Relaxed point defects in PbS (Pnma)

Each is one defect in a periodic cell, named by the atoms that it adds and removes. Nearby atoms may have rearranged, and its site needn't be the most stable one. Unless it was free, the lattice is the bulk crystal's, which may come from another functional.

Br in place of one S atom (BrPb24S23, charge +1), relaxed in r2SCAN+rVV10:
48
Lattice="0 -4.202 -8.4727 0 -8.404 8.4727 -11.7727 0 -4.2364" pbc="T T T"
S -10.063 -5.166 -10.252
Pb -7.332 -5.233 -9.921
S -7.608 -7.273 -8.09
S -7.579 -3.045 -8.104
Pb -10.382 -7.323 -7.851
Pb -10.351 -3.117 -7.866
Pb -4.375 -3.235 -6.995
S -1.631 -3.22 -6.681
S -10.062 -9.388 -6.01
S -10.079 -5.185 -6.029
Pb -7.364 -9.156 -5.89
Pb -7.353 -5.172 -5.706
Pb -1.462 -5.308 -4.822
S -4.184 -5.357 -4.623
S -7.576 -7.243 -3.867
S -7.576 -3.052 -3.87
Pb -10.33 -7.314 -3.63
Pb -10.321 -3.111 -3.635
Pb -10.582 -11.53 -3.544
Pb -4.399 -7.426 -2.766
Pb -4.402 -3.236 -2.771
S -1.671 -7.419 -2.458
S -1.673 -3.237 -2.466
S -10.068 -9.41 -1.796
S -10.083 -5.185 -1.788
Pb -7.358 -5.19 -1.521
Pb -7.329 -9.289 -1.444
Pb -1.485 -9.449 -0.605
Pb -1.468 -5.296 -0.602
Pb -1.474 -1.138 -0.629
S -4.201 -9.561 -0.369
S -4.188 -5.356 -0.363
S -4.206 -1.147 -0.383
S -7.575 -7.228 0.381
Pb -10.315 -7.307 0.615
Pb -4.416 -7.415 1.518
Pb -4.364 -3.237 1.486
S -1.672 -7.43 1.779
S -1.658 -3.218 1.776
S -10.062 -9.384 2.46
Pb -7.361 -9.579 2.577
Pb -1.475 -5.303 3.63
Pb -1.464 -9.478 3.656
S -4.186 -9.562 3.866
S -4.2 -5.349 3.865
Br -7.53 -7.247 4.583
Pb -4.336 -7.436 5.746
S -1.628 -7.416 6.041
